Relaxed structures: In0.1875Ga0.8125As0.8125Sb0.1875/GaAs on Al0.0625Ga0.9375As(001)

Each layer is strained to the substrate's lattice, and an alloy is one quasirandom cell.

Bulk In0.1875Ga0.8125As0.8125Sb0.1875, strained in its (001) plane (13 As, 13 Ga, 3 In and 3 Sb atoms), relaxed in r2SCAN+rVV10:
32
Lattice="7.9931 0 0 0 7.9931 0 0 0 11.9415" pbc="T T T"
In 0.099 0.003 0.65
Ga 3.925 7.979 0.658
In 0.008 3.997 0.774
Ga 3.979 4.014 0.758
As 2.103 4.015 2.293
As 5.887 4.025 2.307
As 2.119 7.975 2.274
Sb 5.905 7.983 2.273
Ga 2.126 2.002 3.652
Ga 2.053 5.99 3.736
Ga 5.848 2.081 3.761
Ga 5.952 5.934 3.842
Sb 0.025 1.953 5.144
As 0.039 6.031 5.148
As 3.95 2.033 5.268
As 3.966 5.962 5.272
Ga 3.917 -0.001 6.636
Ga 3.975 3.999 6.744
Ga 0.101 7.901 6.705
In 0.002 4.075 6.845
As 2.039 7.975 8.199
Sb 5.974 7.977 8.195
As 2.123 4.005 8.293
As 5.858 4.006 8.306
Ga 2.052 1.995 9.654
Ga 2.063 5.993 9.671
Ga 5.937 2.056 9.755
Ga 5.921 5.933 9.774
As 0.028 2.041 11.014
As 0.025 5.954 11.015
As 3.961 2.014 11.225
As 3.957 5.978 11.223

A superlattice of the two layers (43 As, 43 Ga, 5 In and 5 Sb atoms), relaxed in r2SCAN:
96
Lattice="7.9931 0 0 0 7.9931 0 0 0 34.8643" pbc="T T T"
In 0.103 0.005 0.739
Ga 3.923 7.969 0.683
Ga 4 4.029 0.8
In 7.972 3.997 0.836
As 2.104 4.022 2.317
As 2.137 7.972 2.324
Sb 5.888 7.981 2.321
As 5.877 4.03 2.375
Ga 2.132 2.011 3.683
Ga 5.838 2.078 3.807
Ga 2.056 5.986 3.776
Ga 5.949 5.94 3.895
Sb 0.026 1.951 5.169
As 0.041 6.028 5.186
As 3.944 2.034 5.31
As 3.963 5.962 5.316
Ga 3.919 0 6.671
Ga 0.106 7.902 6.732
Ga 3.976 3.999 6.78
In 0.004 4.067 6.876
As 2.04 7.976 8.226
Sb 5.98 7.978 8.222
As 2.125 4.004 8.323
As 5.859 4.006 8.335
Ga 2.055 1.992 9.677
Ga 2.064 5.996 9.693
Ga 5.937 2.056 9.78
Ga 5.922 5.934 9.799
As 0.032 2.043 11.027
As 0.029 5.952 11.031
As 3.956 5.985 11.245
As 3.96 2.007 11.251
In 0.1 0.003 12.594
Ga 3.932 7.977 12.638
In 0.024 3.995 12.726
Ga 3.968 4.015 12.707
As 5.888 4.027 14.224
As 2.103 7.971 14.231
Sb 5.929 7.983 14.237
As 2.106 4.012 14.262
Ga 2.117 1.989 15.614
Ga 5.865 2.105 15.688
Ga 2.044 5.996 15.699
Ga 5.974 5.911 15.773
Sb 0.013 2.013 17.114
As 0.027 5.969 17.129
As 3.972 2.014 17.186
As 3.989 5.978 17.185
Ga 3.975 4 18.612
Ga 7.991 7.904 18.613
Ga 4.001 7.987 18.58
Ga 0.029 4.075 18.654
As 5.988 4.013 20.014
As 2.007 7.975 20.011
As 5.988 7.973 20.012
As 2.012 4.015 20.059
Ga 1.995 1.988 21.424
Ga 6 1.997 21.409
Ga 5.978 5.993 21.444
Ga 2.016 6.006 21.458
As 4 1.994 22.83
As 7.99 1.995 22.83
As 7.99 5.997 22.836
As 4 5.998 22.872
Ga 7.99 0.001 24.244
Ga 7.992 3.995 24.241
Ga 3.998 0.008 24.262
Ga 3.996 3.988 24.258
As 1.99 0.003 25.658
As 6.001 0.003 25.659
As 1.99 3.993 25.66
As 6.001 3.993 25.66
Ga 1.987 1.997 27.071
Ga 6.002 1.995 27.069
Ga 1.989 5.996 27.068
Ga 6.001 5.998 27.064
As 3.997 1.994 28.458
As 7.989 1.994 28.493
As 3.997 6 28.458
As 7.989 5.999 28.494
Ga 3.993 0.001 29.871
Ga 7.992 0.003 29.918
Ga 4.004 3.997 29.85
Ga 7.981 3.994 29.9
As 2.021 0.005 31.309
As 5.966 0.005 31.306
As 2.02 3.995 31.256
As 5.966 3.994 31.299
Ga 2.037 2.03 32.696
Ga 5.948 2 32.726
Ga 2.02 5.967 32.68
Ga 5.957 5.995 32.709
As 0.009 2.029 34.026
As 0.005 5.97 34.027
As 3.978 2.028 34.205
As 3.974 5.97 34.156
